Relaxed structures from a DFT study of the etch step (*N)2(*NH)Sn(NH2) + HF(g) + H2O(g) → (*N)2(*NH)SnF + H2O(g) + NH3(g) (HF replacing NH2, with H2O as the proton's relay; Sn in place of the reacting Si atom) on β-Si3N4(0001) with 6.0 NH2 and 6.0 NH per nm²

They can include metastable forms, forms that only their symmetry keeps from distorting, and reference structures, such as a clean host or a free molecule. Many lattices were held, and may come from another functional. Learned potentials proposed many of the starting structures, and made any amorphous part.

A slab (1 F, 48 H, 69 N, 1 O, 44 Si and 1 Sn atoms), relaxed in r2SCAN+rVV10 with the first 60 atoms held:
164
Lattice="13.1581 0 0 -6.5791 11.3953 0 0 0 25" pbc="T T F"
H 10.907 0.976 6
H 6.859 1.361 6
H 1.971 1.461 6
H 4.328 4.775 6
H 0.28 5.159 6
H 8.55 5.26 6
H -2.251 8.573 6
H 6.859 8.958 6
H 1.971 9.058 6
H 4.546 1.866 6.36
H -0.657 2.727 6.36
H 9.269 3.005 6.359
H -2.033 5.664 6.36
H 5.922 6.525 6.36
H 2.689 6.803 6.359
H 4.546 9.463 6.36
H -0.657 10.323 6.36
H -3.89 10.602 6.359
N 8.772 0 7.197
Si 10.487 0.212 7.197
Si 7.731 1.379 7.197
Si 1.52 2.207 7.197
N -0.203 2.392 7.197
N 4.609 2.426 7.197
N 8.752 2.779 7.197
N 2.193 3.798 7.197
Si 3.908 4.011 7.197
Si 1.152 5.177 7.197
Si 8.099 6.006 7.197
N -1.97 6.225 7.197
N 6.376 6.191 7.197
N 2.173 6.577 7.197
N -4.386 7.597 7.197
Si -2.672 7.809 7.197
Si 7.731 8.975 7.197
Si 1.52 9.804 7.197
N -0.203 9.989 7.197
N 4.609 10.023 7.197
N -4.406 10.375 7.197
N 4.386 0 8.649
N 10.985 1.02 8.649
N 1.97 1.372 8.649
N 6.783 1.406 8.649
Si 5.059 1.591 8.649
Si -1.152 2.42 8.649
Si 9.251 3.586 8.649
N -2.193 3.799 8.649
N 4.406 4.818 8.649
N 0.203 5.205 8.649
N 8.549 5.171 8.649
Si -1.52 5.389 8.649
Si 5.427 6.218 8.649
Si 2.672 7.384 8.649
N 4.386 7.597 8.649
N -2.173 8.617 8.649
N 1.97 8.969 8.649
N 6.782 9.003 8.649
Si 5.059 9.188 8.649
Si -1.152 10.017 8.649
Si -3.908 11.183 8.649
N 8.769 0.013 10.121
Si 10.489 0.208 10.103
Si 7.734 1.4 10.103
Si 1.499 2.2 10.103
N -0.227 2.4 10.113
N 4.618 2.416 10.097
N 8.75 2.802 10.097
Si 3.913 4.003 10.109
Si 1.156 5.185 10.118
Si 8.083 6.002 10.101
N -1.949 6.215 10.096
N 6.361 6.2 10.09
N 2.183 6.591 10.099
N 8.773 7.584 10.133
Si -2.665 7.794 10.099
Si 7.74 8.97 10.094
Si 1.513 9.818 10.092
N -0.211 9.981 10.088
N 4.618 10.018 10.092
N -4.361 10.333 10.066
N 2.193 3.793 10.157
N 1.977 1.281 11.457
Si 5.065 1.571 11.544
Si 5.421 6.226 11.549
Si 2.671 7.427 11.542
N 1.969 9 11.543
Si -1.145 9.984 11.548
Si -3.875 11.146 11.508
N 10.972 1.009 11.559
N 6.787 1.424 11.56
Si -1.186 2.419 11.581
Si 9.238 3.615 11.558
N 10.951 3.818 11.633
N 4.429 4.811 11.562
N 0.23 5.218 11.586
N 8.518 5.183 11.561
Si -1.493 5.392 11.562
N 4.391 7.615 11.644
N -2.169 8.597 11.553
N 6.804 9.042 11.556
Si 5.081 9.205 11.555
N -2.167 11.369 11.634
N 4.488 2.43 12.913
N 8.739 2.74 12.941
N -2.018 6.259 12.939
N 6.431 6.272 12.927
N 2.137 6.614 12.939
N -0.154 9.986 12.939
N 4.565 10.069 12.938
N -4.389 10.365 12.95
Si 10.461 0.241 13.031
Si 7.719 1.372 13.018
Si 8.124 6.037 13.016
Si -2.674 7.83 13.022
Si 7.733 8.993 13.02
Si 1.54 9.808 13.013
N -0.334 2.417 13.054
Si 3.946 4.056 13.05
Si 1.146 5.227 13.08
N 8.754 0.002 13.166
N -4.381 7.628 13.18
Sn 1.627 2.052 13.285
N 2.273 3.966 13.329
H 9.496 2.678 13.625
H -0.597 3.216 13.635
H -2.422 5.627 13.63
H 6.107 6.976 13.592
H 4.189 9.429 13.637
H -3.602 10.261 13.596
H -0.528 10.634 13.631
H 2.771 6.779 13.711
H 4.584 1.88 13.761
N 6.722 1.337 14.439
H 5.59 5.032 14.404
N 8.67 5.204 14.422
N -2.248 8.745 14.425
N 6.731 8.93 14.427
N 10.814 1.111 14.474
H 8.4 4.238 14.546
N 4.644 4.679 14.518
N 0.153 5.15 14.473
N 2.087 9.002 14.451
H 11.754 1.436 14.642
H -0.561 5.84 14.642
H -1.268 8.913 14.604
H 6.078 9.689 14.571
H 6.297 2.205 14.744
H 1.619 8.14 14.696
H 1.898 0.169 14.991
H 4.093 5.394 14.982
N 2.123 1.158 15.062
H 7.171 0.903 15.236
H 10.346 0.789 15.31
H 0.597 4.806 15.319
H 8.623 5.722 15.289
H -2.734 8.473 15.27
H 7.217 8.694 15.282
H 2.127 9.616 15.256
H 1.514 1.566 15.774
H 4.268 3.432 15.775
H 3.536 2.047 15.934
O 3.886 2.811 16.451
H 2.555 3.39 16.706
F 1.603 3.676 16.768

A slab (1 F, 48 H, 69 N, 1 O, 44 Si and 1 Sn atoms), relaxed in r2SCAN+rVV10 with the first 60 atoms held:
164
Lattice="13.1581 0 0 -6.5791 11.3953 0 0 0 25" pbc="T T F"
H 10.907 0.976 6
H 6.859 1.361 6
H 1.971 1.461 6
H 4.328 4.775 6
H 0.28 5.159 6
H 8.55 5.26 6
H -2.251 8.573 6
H 6.859 8.958 6
H 1.971 9.058 6
H 4.546 1.866 6.36
H -0.657 2.727 6.36
H 9.269 3.005 6.359
H -2.033 5.664 6.36
H 5.922 6.525 6.36
H 2.689 6.803 6.359
H 4.546 9.463 6.36
H -0.657 10.323 6.36
H -3.89 10.602 6.359
N 8.772 0 7.197
Si 10.487 0.212 7.197
Si 7.731 1.379 7.197
Si 1.52 2.207 7.197
N -0.203 2.392 7.197
N 4.609 2.426 7.197
N 8.752 2.779 7.197
N 2.193 3.798 7.197
Si 3.908 4.011 7.197
Si 1.152 5.177 7.197
Si 8.099 6.006 7.197
N -1.97 6.225 7.197
N 6.376 6.191 7.197
N 2.173 6.577 7.197
N -4.386 7.597 7.197
Si -2.672 7.809 7.197
Si 7.731 8.975 7.197
Si 1.52 9.804 7.197
N -0.203 9.989 7.197
N 4.609 10.023 7.197
N -4.406 10.375 7.197
N 4.386 0 8.649
N 10.985 1.02 8.649
N 1.97 1.372 8.649
N 6.783 1.406 8.649
Si 5.059 1.591 8.649
Si -1.152 2.42 8.649
Si 9.251 3.586 8.649
N -2.193 3.799 8.649
N 4.406 4.818 8.649
N 0.203 5.205 8.649
N 8.549 5.171 8.649
Si -1.52 5.389 8.649
Si 5.427 6.218 8.649
Si 2.672 7.384 8.649
N 4.386 7.597 8.649
N -2.173 8.617 8.649
N 1.97 8.969 8.649
N 6.782 9.003 8.649
Si 5.059 9.188 8.649
Si -1.152 10.017 8.649
Si -3.908 11.183 8.649
N 8.765 0.012 10.118
Si 10.486 0.208 10.102
Si 7.728 1.4 10.112
Si 1.5 2.203 10.095
N -0.224 2.401 10.109
N 4.614 2.414 10.1
N 8.75 2.802 10.096
Si 3.917 4.004 10.114
Si 1.16 5.191 10.118
Si 8.084 6.001 10.1
N -1.946 6.217 10.096
N 6.363 6.199 10.088
N 2.184 6.595 10.101
N 8.774 7.584 10.135
Si -2.665 7.794 10.098
Si 7.738 8.967 10.094
Si 1.514 9.816 10.095
N -0.211 9.978 10.089
N 4.617 10.019 10.091
N -4.36 10.326 10.061
N 2.194 3.796 10.164
N 1.982 1.276 11.436
Si 5.421 6.23 11.548
Si -1.144 9.988 11.545
Si -3.873 11.142 11.497
N 10.973 1.007 11.555
N 6.783 1.437 11.574
Si 5.059 1.573 11.554
Si -1.177 2.408 11.58
Si 9.248 3.617 11.551
N -2.195 3.811 11.627
N 4.429 4.814 11.567
N 0.235 5.231 11.591
N 8.532 5.189 11.559
Si -1.49 5.385 11.556
Si 2.674 7.429 11.55
N 4.393 7.619 11.638
N -2.169 8.597 11.559
N 1.954 8.994 11.55
N 6.805 9.04 11.557
Si 5.08 9.208 11.557
N -2.168 11.366 11.626
N 4.424 2.408 12.925
N 8.756 2.759 12.936
N -2.035 6.24 12.933
N 6.439 6.271 12.914
N -0.165 9.984 12.944
N 4.566 10.074 12.939
N -4.402 10.364 12.934
Si 10.451 0.243 13.026
Si 7.731 1.401 13.042
N -0.307 2.397 13.044
Si 8.123 6.035 13.015
N 2.179 6.607 12.959
Si -2.678 7.815 13.011
Si 7.725 8.99 13.025
Si 1.536 9.818 13.019
N 8.744 0.01 13.132
Si 3.967 4.075 13.069
Si 1.161 5.239 13.073
N -4.378 7.63 13.193
Sn 1.67 2.07 13.25
N 2.284 3.981 13.367
H 9.515 2.69 13.617
H -0.583 3.18 13.637
H -2.474 5.606 13.602
H 2.937 6.576 13.64
H 6.076 6.912 13.618
H 4.162 9.439 13.63
H -3.666 10.355 13.633
H -0.603 10.534 13.678
H 4.74 1.965 13.784
N 8.669 5.207 14.428
N 6.737 8.943 14.434
N 2.096 9.031 14.45
N 10.794 1.113 14.466
N 6.906 1.546 14.531
H 8.419 4.233 14.538
N 4.595 4.854 14.465
H 5.586 5.043 14.522
N 0.123 5.171 14.451
H -0.61 5.861 14.536
N -2.152 8.62 14.487
H 1.798 8.083 14.631
H -1.137 8.609 14.567
H 6.038 9.661 14.566
H 11.723 1.436 14.68
H 6.506 2.432 14.807
H 6.389 0.797 14.967
N 2.05 1.086 15.021
H 3.503 0.325 15.15
H 1.337 0.37 15.142
H -2.204 10.367 15.186
H 10.218 0.916 15.271
H 4.233 4.486 15.336
H 0.607 5.02 15.326
H 8.565 5.717 15.295
H -2.541 8.111 15.279
H 7.2 8.692 15.297
H 2.061 9.605 15.282
O -2.148 11.34 15.33
H 1.978 1.738 15.8
H 4.693 1.095 16.37
F 4.718 1.973 16.762

A slab (1 F, 48 H, 69 N, 1 O, 44 Si and 1 Sn atoms), relaxed in r2SCAN+rVV10 with the first 60 atoms held:
164
Lattice="13.1581 0 0 -6.5791 11.3953 0 0 0 25" pbc="T T F"
H 10.907 0.976 6
H 6.859 1.361 6
H 1.971 1.461 6
H 4.328 4.775 6
H 0.28 5.159 6
H 8.55 5.26 6
H -2.251 8.573 6
H 6.859 8.958 6
H 1.971 9.058 6
H 4.546 1.866 6.36
H -0.657 2.727 6.36
H 9.269 3.005 6.359
H -2.033 5.664 6.36
H 5.922 6.525 6.36
H 2.689 6.803 6.359
H 4.546 9.463 6.36
H -0.657 10.323 6.36
H -3.89 10.602 6.359
N 8.772 0 7.197
Si 10.487 0.212 7.197
Si 7.731 1.379 7.197
Si 1.52 2.207 7.197
N -0.203 2.392 7.197
N 4.609 2.426 7.197
N 8.752 2.779 7.197
N 2.193 3.798 7.197
Si 3.908 4.011 7.197
Si 1.152 5.177 7.197
Si 8.099 6.006 7.197
N -1.97 6.225 7.197
N 6.376 6.191 7.197
N 2.173 6.577 7.197
N -4.386 7.597 7.197
Si -2.672 7.809 7.197
Si 7.731 8.975 7.197
Si 1.52 9.804 7.197
N -0.203 9.989 7.197
N 4.609 10.023 7.197
N -4.406 10.375 7.197
N 4.386 0 8.649
N 10.985 1.02 8.649
N 1.97 1.372 8.649
N 6.783 1.406 8.649
Si 5.059 1.591 8.649
Si -1.152 2.42 8.649
Si 9.251 3.586 8.649
N -2.193 3.799 8.649
N 4.406 4.818 8.649
N 0.203 5.205 8.649
N 8.549 5.171 8.649
Si -1.52 5.389 8.649
Si 5.427 6.218 8.649
Si 2.672 7.384 8.649
N 4.386 7.597 8.649
N -2.173 8.617 8.649
N 1.97 8.969 8.649
N 6.782 9.003 8.649
Si 5.059 9.188 8.649
Si -1.152 10.017 8.649
Si -3.908 11.183 8.649
N 8.771 0.012 10.128
Si 10.493 0.208 10.105
Si 7.733 1.396 10.103
Si 1.5 2.201 10.102
N -0.228 2.4 10.114
N 4.616 2.416 10.096
N 8.753 2.8 10.098
Si 3.912 4.005 10.112
Si 1.157 5.188 10.119
Si 8.082 6.003 10.099
N -1.95 6.215 10.096
N 6.361 6.197 10.089
N 2.182 6.593 10.098
N 8.773 7.584 10.132
Si -2.666 7.794 10.098
Si 7.739 8.969 10.094
Si 1.514 9.815 10.096
N -0.21 9.984 10.088
N 4.618 10.018 10.091
N -4.359 10.329 10.063
N 2.192 3.793 10.159
N 1.973 1.274 11.451
Si 5.059 1.576 11.546
Si 9.243 3.62 11.55
Si 5.418 6.223 11.55
Si 2.671 7.422 11.548
N -2.17 8.601 11.55
N 1.962 8.994 11.548
Si -1.143 9.987 11.547
Si -3.875 11.141 11.505
N 10.979 1.005 11.568
N 6.785 1.424 11.561
Si -1.177 2.416 11.586
N -2.201 3.816 11.643
N 4.422 4.814 11.563
N 0.232 5.226 11.587
N 8.526 5.187 11.558
Si -1.49 5.395 11.563
N 4.391 7.612 11.637
N 6.801 9.039 11.553
Si 5.079 9.199 11.552
N -2.167 11.371 11.637
N 4.478 2.44 12.911
N 8.732 2.742 12.931
N -2.032 6.264 12.933
N 6.433 6.262 12.921
N 2.159 6.604 12.95
N -0.153 9.987 12.938
N 4.563 10.061 12.933
N -4.396 10.362 12.942
Si 10.457 0.223 13.033
Si 7.719 1.368 13.014
Si 8.12 6.042 13.01
Si -2.681 7.836 13.015
Si 7.72 8.994 13.024
Si 1.541 9.797 13.024
N -0.322 2.423 13.069
Si 3.946 4.078 13.066
Si 1.151 5.231 13.083
N 8.749 0.001 13.174
N -4.385 7.631 13.178
Sn 1.651 2.039 13.285
N 2.266 3.96 13.342
H -0.517 3.281 13.592
H -2.438 5.629 13.621
H 6.092 6.942 13.602
H 4.197 9.422 13.639
H -3.616 10.24 13.591
H -0.541 10.608 13.644
H 9.443 2.795 13.653
H 2.892 6.617 13.655
H 4.67 1.936 13.769
N 6.73 1.373 14.447
H 11.608 1.727 14.408
N 0.131 5.175 14.449
N 8.666 5.206 14.426
N -2.246 8.748 14.425
N 6.722 8.922 14.429
N 2.1 9.005 14.45
N 10.912 0.991 14.521
N 4.554 4.833 14.473
H 8.295 4.28 14.588
H 5.494 5.173 14.581
H -0.615 5.832 14.598
H -1.258 8.874 14.6
H 6.076 9.687 14.576
H 6.362 2.268 14.749
H 1.751 8.084 14.669
H 2.886 0.452 14.933
N 2.121 1.109 15.053
H 10.153 1.273 15.128
H 7.153 0.902 15.237
H 0.387 4.644 15.271
H 3.997 4.83 15.313
H 8.636 5.76 15.272
H -2.722 8.442 15.264
H 7.232 8.734 15.283
H 2.169 9.589 15.272
H 2.42 1.827 15.712
H 12.242 0.439 15.78
H 0.656 0.482 15.864
O -0.172 0.522 16.419
F 0.167 2.956 16.511
H -0.031 1.98 16.56

A slab (1 F, 48 H, 69 N, 1 O, 44 Si and 1 Sn atoms), relaxed in r2SCAN+rVV10 with the first 60 atoms held:
164
Lattice="13.1581 0 0 -6.5791 11.3953 0 0 0 25" pbc="T T F"
H 10.907 0.976 6
H 6.859 1.361 6
H 1.971 1.461 6
H 4.328 4.775 6
H 0.28 5.159 6
H 8.55 5.26 6
H -2.251 8.573 6
H 6.859 8.958 6
H 1.971 9.058 6
H 4.546 1.866 6.36
H -0.657 2.727 6.36
H 9.269 3.005 6.359
H -2.033 5.664 6.36
H 5.922 6.525 6.36
H 2.689 6.803 6.359
H 4.546 9.463 6.36
H -0.657 10.323 6.36
H -3.89 10.602 6.359
N 8.772 0 7.197
Si 10.487 0.212 7.197
Si 7.731 1.379 7.197
Si 1.52 2.207 7.197
N -0.203 2.392 7.197
N 4.609 2.426 7.197
N 8.752 2.779 7.197
N 2.193 3.798 7.197
Si 3.908 4.011 7.197
Si 1.152 5.177 7.197
Si 8.099 6.006 7.197
N -1.97 6.225 7.197
N 6.376 6.191 7.197
N 2.173 6.577 7.197
N -4.386 7.597 7.197
Si -2.672 7.809 7.197
Si 7.731 8.975 7.197
Si 1.52 9.804 7.197
N -0.203 9.989 7.197
N 4.609 10.023 7.197
N -4.406 10.375 7.197
N 4.386 0 8.649
N 10.985 1.02 8.649
N 1.97 1.372 8.649
N 6.783 1.406 8.649
Si 5.059 1.591 8.649
Si -1.152 2.42 8.649
Si 9.251 3.586 8.649
N -2.193 3.799 8.649
N 4.406 4.818 8.649
N 0.203 5.205 8.649
N 8.549 5.171 8.649
Si -1.52 5.389 8.649
Si 5.427 6.218 8.649
Si 2.672 7.384 8.649
N 4.386 7.597 8.649
N -2.173 8.617 8.649
N 1.97 8.969 8.649
N 6.782 9.003 8.649
Si 5.059 9.188 8.649
Si -1.152 10.017 8.649
Si -3.908 11.183 8.649
N 8.766 0.014 10.128
Si 10.488 0.209 10.104
Si 7.728 1.403 10.109
Si 1.5 2.203 10.095
N -0.225 2.401 10.11
N 4.611 2.414 10.099
N 8.752 2.803 10.099
Si 3.915 4.005 10.113
Si 1.158 5.191 10.119
Si 8.085 6.001 10.1
N -1.948 6.215 10.097
N 6.364 6.198 10.086
N 2.184 6.594 10.1
N 8.774 7.584 10.134
Si -2.664 7.793 10.099
Si 7.74 8.967 10.094
Si 1.513 9.816 10.095
N -0.21 9.98 10.088
N 4.617 10.02 10.091
N -4.358 10.326 10.062
N 2.192 3.796 10.165
N 1.983 1.272 11.435
Si 5.423 6.229 11.544
Si 2.678 7.427 11.549
N 1.959 8.994 11.549
Si -1.142 9.984 11.546
Si -3.871 11.137 11.502
N 10.976 1.01 11.559
N 6.778 1.441 11.568
Si 5.051 1.572 11.552
Si -1.174 2.415 11.583
Si 9.245 3.616 11.557
N -2.198 3.814 11.637
N 4.428 4.815 11.564
N 0.233 5.232 11.592
N 8.53 5.187 11.559
Si -1.493 5.391 11.562
N 4.396 7.619 11.633
N -2.165 8.596 11.553
N 6.807 9.049 11.557
Si 5.083 9.207 11.555
N -2.166 11.364 11.626
N 4.417 2.406 12.927
N 8.743 2.748 12.942
N -2.03 6.253 12.937
N 6.442 6.277 12.907
N -0.155 9.995 12.94
N 4.562 10.068 12.938
Si 10.458 0.241 13.026
Si 7.721 1.384 13.025
N -0.295 2.412 13.042
Si 8.125 6.042 13.011
N 2.185 6.604 12.956
Si -2.673 7.831 13.021
Si 7.732 8.996 13.025
Si 1.541 9.811 13.017
N -4.393 10.374 12.951
Si 3.967 4.081 13.071
Si 1.161 5.24 13.073
N 8.75 0.008 13.162
Sn 1.685 2.067 13.249
N -4.378 7.634 13.184
N 2.283 3.981 13.367
H 9.499 2.686 13.627
H -0.563 3.204 13.627
H -2.459 5.621 13.615
H 2.945 6.568 13.636
H 6.074 6.914 13.612
H 4.154 9.43 13.622
H -3.615 10.285 13.61
H -0.552 10.621 13.637
H 4.775 1.963 13.773
N 6.728 1.385 14.439
N 8.668 5.211 14.423
N -2.235 8.733 14.427
N 6.742 8.95 14.433
N 2.106 9.016 14.443
N 10.826 1.119 14.462
H 8.384 4.248 14.548
N 4.602 4.871 14.454
H 5.596 5.049 14.48
N 0.125 5.184 14.453
H -0.594 5.889 14.535
H 11.77 1.44 14.612
H 1.792 8.072 14.619
H -1.255 8.909 14.6
H 6.037 9.658 14.574
H 1.495 0.191 14.947
H 6.43 2.259 14.858
N 1.956 1.094 15.065
H 7.018 0.765 15.182
H 10.356 0.816 15.304
H 4.302 4.45 15.327
H 0.621 5.05 15.325
H 8.596 5.733 15.286
H -2.713 8.448 15.271
H 7.18 8.65 15.293
H 2.077 9.582 15.282
H 1.409 1.617 15.749
H 3.383 0.769 15.82
O 4.229 0.598 16.371
H 4.849 1.924 16.588
F 5.249 2.821 16.663
H 3.923 0.198 17.191

A slab (1 F, 43 H, 68 N, 44 Si and 1 Sn atoms), relaxed in r2SCAN+rVV10 with the first 60 atoms held:
157
Lattice="13.1581 0 0 -6.5791 11.3953 0 0 0 25" pbc="T T F"
H 10.907 0.976 6
H 6.859 1.361 6
H 1.971 1.461 6
H 4.328 4.775 6
H 0.28 5.159 6
H 8.55 5.26 6
H -2.251 8.573 6
H 6.859 8.958 6
H 1.971 9.058 6
H 4.546 1.866 6.36
H -0.657 2.727 6.36
H 9.269 3.005 6.359
H -2.033 5.664 6.36
H 5.922 6.525 6.36
H 2.689 6.803 6.359
H 4.546 9.463 6.36
H -0.657 10.323 6.36
H -3.89 10.602 6.359
N 8.772 0 7.197
Si 10.487 0.212 7.197
Si 7.731 1.379 7.197
Si 1.52 2.207 7.197
N -0.203 2.392 7.197
N 4.609 2.426 7.197
N 8.752 2.779 7.197
N 2.193 3.798 7.197
Si 3.908 4.011 7.197
Si 1.152 5.177 7.197
Si 8.099 6.006 7.197
N -1.97 6.225 7.197
N 6.376 6.191 7.197
N 2.173 6.577 7.197
N -4.386 7.597 7.197
Si -2.672 7.809 7.197
Si 7.731 8.975 7.197
Si 1.52 9.804 7.197
N -0.203 9.989 7.197
N 4.609 10.023 7.197
N -4.406 10.375 7.197
N 4.386 0 8.649
N 10.985 1.02 8.649
N 1.97 1.372 8.649
N 6.783 1.406 8.649
Si 5.059 1.591 8.649
Si -1.152 2.42 8.649
Si 9.251 3.586 8.649
N -2.193 3.799 8.649
N 4.406 4.818 8.649
N 0.203 5.205 8.649
N 8.549 5.171 8.649
Si -1.52 5.389 8.649
Si 5.427 6.218 8.649
Si 2.672 7.384 8.649
N 4.386 7.597 8.649
N -2.173 8.617 8.649
N 1.97 8.969 8.649
N 6.782 9.003 8.649
Si 5.059 9.188 8.649
Si -1.152 10.017 8.649
Si -3.908 11.183 8.649
N 8.765 0.014 10.127
Si 10.487 0.208 10.103
Si 7.731 1.403 10.106
Si 1.501 2.207 10.088
N -0.226 2.401 10.114
N 4.615 2.416 10.097
N 8.754 2.803 10.1
Si 3.916 4.005 10.113
Si 1.157 5.193 10.118
Si 8.085 6 10.101
N -1.948 6.215 10.097
N 6.363 6.195 10.088
N 2.183 6.595 10.1
N 8.775 7.582 10.131
Si -2.665 7.794 10.1
Si 7.74 8.965 10.095
Si 1.511 9.817 10.095
N -0.212 9.983 10.089
N 4.617 10.02 10.09
N -4.359 10.327 10.064
N 2.192 3.799 10.163
N 1.992 1.278 11.422
Si 5.053 1.574 11.55
Si 5.425 6.228 11.549
Si 2.676 7.43 11.547
N 1.962 8.997 11.547
Si -3.875 11.136 11.507
N 10.97 1.008 11.561
N 6.779 1.439 11.564
Si -1.179 2.409 11.586
Si 9.246 3.615 11.56
N -2.195 3.812 11.646
N 4.43 4.812 11.566
N 0.231 5.229 11.591
N 8.53 5.185 11.561
Si -1.496 5.394 11.565
N 4.395 7.616 11.635
N -2.171 8.602 11.552
N 6.804 9.036 11.552
Si 5.083 9.204 11.553
Si -1.145 9.987 11.551
N -2.169 11.369 11.638
N 4.437 2.427 12.916
N 8.747 2.74 12.942
N -2.03 6.264 12.933
N 6.438 6.266 12.919
N -0.153 9.992 12.939
N 4.564 10.067 12.934
N -4.435 10.396 12.947
Si 10.46 0.236 13.031
Si 7.72 1.377 13.016
Si 8.126 6.047 13.011
N 2.173 6.613 12.954
Si -2.678 7.843 13.025
Si 7.721 9.003 13.027
Si 1.541 9.809 13.019
N -0.313 2.381 13.063
Si 3.959 4.086 13.069
Si 1.152 5.249 13.074
N 8.75 0.008 13.169
Sn 1.662 2.089 13.215
N -4.384 7.64 13.178
N 2.276 3.99 13.365
H 9.505 2.672 13.624
H -2.45 5.633 13.618
H 2.927 6.59 13.639
H 6.088 6.934 13.607
H 4.192 9.429 13.636
H -0.539 10.62 13.641
H -0.583 3.168 13.656
H -3.739 10.425 13.692
H 4.55 1.89 13.77
N 6.713 1.363 14.433
N 0.116 5.176 14.45
N 8.678 5.213 14.42
N -2.23 8.729 14.435
N 6.723 8.923 14.434
N 2.105 9.013 14.446
N 10.82 1.102 14.479
H 8.407 4.246 14.537
N 4.564 4.879 14.463
H 5.541 5.109 14.563
H -0.597 5.881 14.565
H 1.771 8.078 14.629
H -1.248 8.878 14.617
H 6.099 9.706 14.586
H 11.778 1.36 14.663
H 6.293 2.246 14.698
F 2.187 1.261 14.891
H 7.172 0.962 15.241
H 10.352 0.746 15.302
H 4.108 4.644 15.333
H 0.585 4.956 15.318
H 8.617 5.732 15.285
H -2.73 8.472 15.275
H 7.244 8.722 15.279
H 2.082 9.586 15.28
